Relaxed surfaces of Ag2HgGeTe3S (Cm)

Miller indices refer to the conventional cell with roughly a = 8.8 Å, b = 8.8 Å, c = 7.4 Å, beta = 125.4°. A slab's termination, or an adsorbate's site, needn't be the most stable one. Unless it was free, the lattice is the bulk crystal's, which may come from another functional.

A (001) slab (6 Ag, 3 Ge, 3 Hg, 3 S and 9 Te atoms), relaxed in r2SCAN with the first 14 atoms held:
24
Lattice="6.2665 0 0 0.0877 6.2659 0 0 0 32.6164" pbc="T T F"
Te 3.408 0.022 11.606
Te 0.07 3.408 11.606
Ag 4.619 1.853 13.272
Ag 1.917 4.592 13.272
Te 0.552 0.545 14.451
S 3.398 3.351 14.863
Ge 2.063 2.034 16.033
Hg 5.419 5.344 16.324
Te 3.24 0.354 17.678
Te 0.399 3.234 17.678
Ag 5.087 1.539 19.344
Ag 1.61 5.065 19.344
Te 3.81 3.757 20.523
S 0.301 0.297 20.935
Te 3.536 3.787 8.32
Ag 5.172 1.757 8.351
S 0.388 6.169 8.758
Ge 5.181 5.091 9.957
Hg 2.194 2.141 10.186
Ge 5.323 5.229 22.087
Hg 2.396 2.325 22.505
Te 3.513 0.073 23.775
Te 0.573 4.015 23.889
Ag 5.247 1.982 24.121

A (010) slab (6 Ag, 3 Ge, 3 Hg, 3 S and 9 Te atoms), relaxed in r2SCAN:
24
Lattice="7.4689 0 0 -2.2726 7.2552 0 0 0 27.2449" pbc="T T F"
Te -0.31 2.607 7.03
Ag 2.012 2.883 8.183
Te -1.804 6.156 8.842
Ge 5.95 3.48 9.073
S 3.997 2.467 9.418
Hg 0.575 6.636 9.929
Ag 2.627 3.7 11.112
Te -0.061 2.874 11.208
Ag 0.24 0.089 11.431
Te 2.647 6.447 11.617
Te 3.309 2.566 13.622
Hg 6.073 3.17 13.622
S -1.001 6.46 13.622
Ge 1.091 7.203 13.622
Te 2.647 6.447 15.628
Ag 0.24 0.089 15.813
Te -0.061 2.874 16.037
Ag 2.627 3.7 16.133
Hg 0.575 6.636 17.316
S 3.997 2.467 17.827
Ge 5.95 3.48 18.172
Te -1.804 6.156 18.402
Ag 2.012 2.883 19.061
Te -0.31 2.607 20.215

A (001) slab (6 Ag, 3 Ge, 3 Hg, 3 S and 9 Te atoms), relaxed in r2SCAN with the first 13 atoms held:
24
Lattice="6.2665 0 0 0.0877 6.2659 0 0 0 32.326" pbc="T T F"
S 0.14 0.138 11.811
Ge 5.159 5.088 12.982
Hg 2.161 2.131 13.272
Te 3.408 0.022 14.627
Te 0.07 3.408 14.627
Ag 4.619 1.853 16.293
Ag 1.917 4.592 16.293
Te 0.552 0.545 17.472
S 3.398 3.351 17.883
Ge 2.063 2.034 19.054
Hg 5.419 5.344 19.344
Te 3.24 0.354 20.699
Te 0.399 3.234 20.699
Hg 5.024 4.955 8.308
Te 3.05 0.542 8.474
Te 0.585 3.042 8.474
Ag 5.114 1.508 10.08
Ag 1.579 5.092 10.08
Te 3.634 3.583 11.414
Ag 4.861 1.839 22.364
Ag 1.907 4.835 22.364
S 0.053 0.053 23.381
Te 3.545 3.495 24.054
Ge 5.313 5.239 24.908

A (110) slab (12 Ag, 6 Ge, 6 Hg, 6 S and 18 Te atoms), relaxed in r2SCAN with the first 24 atoms held:
48
Lattice="7.4689 0 0 -2.2726 11.4052 0 0 0 31.1939" pbc="T T F"
Te 4.739 0.982 11.522
Te -0.132 6.684 11.522
Hg 3.292 3.011 12.798
Hg -1.578 8.714 12.798
Te 0.553 2.624 13.267
Te 3.151 8.327 13.267
Ag -0.028 5.307 13.906
Ag 2.57 11.01 13.906
Te 4.739 4.651 14.547
Te -0.132 10.353 14.547
Ge 0.604 0.941 15.309
Ge 3.203 6.644 15.309
S 6.03 0.405 15.959
S 1.159 6.108 15.959
Ag 4.843 2.573 16.354
Ag -0.028 8.275 16.354
Te 2.141 2.069 17.12
Te 4.739 7.772 17.12
Hg 0.694 4.099 18.396
Hg 3.292 9.801 18.396
Te 5.424 3.712 18.865
Te 0.553 9.414 18.865
Ag 2.245 0.692 19.504
Ag 4.843 6.394 19.504
Te 2.948 1.205 7.615
Te 5.482 7.112 7.611
Hg 5.346 2.248 8.077
Te 2.322 9.162 8.738
Te -0.096 3.778 8.857
Ag 2.752 3.467 9.102
Ag 5.02 9.31 9.173
Ge 5.697 5.732 9.686
Ge 0.922 11.042 9.801
Ag -0.059 1.64 10.627
S 3.758 5.05 10.624
S -1.154 10.814 10.588
Ag 2.549 7.272 10.658
Te 6.969 0.008 20.226
Te 2.135 5.69 20.207
Ge 0.556 7.691 20.861
Ge 5.656 2.191 21.001
S 3.393 1.847 21.468
S 6.025 7.173 21.585
Ag 4.376 9.033 21.577
Ag 1.407 3.64 21.814
Hg 1.425 11.052 22.325
Te 1.966 8.568 22.958
Te 6.706 2.897 23.165

A (20-1) slab (12 Ag, 6 Ge, 6 Hg, 6 S and 18 Te atoms), relaxed in r2SCAN with the first 18 atoms held:
48
Lattice="7.4996 0 0 -2.8263 14.2526 0 0 0 27.7837" pbc="T T F"
Te 1.324 6.393 11.661
Te 3.661 13.519 11.661
Te -0.129 2.842 13.38
Te 4.997 6.118 13.38
Te 2.207 9.969 13.38
Te -0.166 13.244 13.38
Ge 0.011 5.441 13.753
Ge 2.348 12.568 13.753
Hg 2.353 1.705 13.999
Hg 4.69 8.831 13.999
Ag 6.255 1.474 15.497
Ag 3.35 5.485 15.497
Ag 1.093 8.6 15.497
Ag -1.813 12.611 15.497
S 0.93 6.108 15.649
S 3.267 13.234 15.649
Te 3.838 2.781 16.122
Te -1.325 9.907 16.122
Te 4.284 3.016 7.61
Te 4.74 5.592 8.627
Te 0.282 2.413 8.827
Te -0.103 13.64 8.758
Te 2.638 9.65 8.91
Ge 2.781 1.945 9.472
Hg 2.052 12.21 9.723
Hg -0.292 4.977 9.835
Ge 4.909 8.59 9.814
Ag -1.366 12.391 10.858
Ag 6.083 1.994 10.957
Ag 0.814 9.117 10.964
Ag 3.714 4.997 11.123
S -1.563 9.884 11.293
S 3.64 2.493 11.454
Hg 1.764 12.038 17.453
Te 0.129 2.843 17.725
Te 4.775 6.267 17.906
Te -0.505 13.603 17.872
Te 2.27 9.424 18.07
Ge 4.86 8.871 18.18
Ge 2.524 1.993 18.259
Hg -0.4 5.433 19.228
Ag 5.632 2.567 19.395
Ag -1.192 11.656 19.475
Ag 3.135 5.195 19.803
Ag 0.514 8.418 20.009
S -1.777 9.458 20.134
S 3.376 2.616 20.175
Te 1.104 6.128 21.324
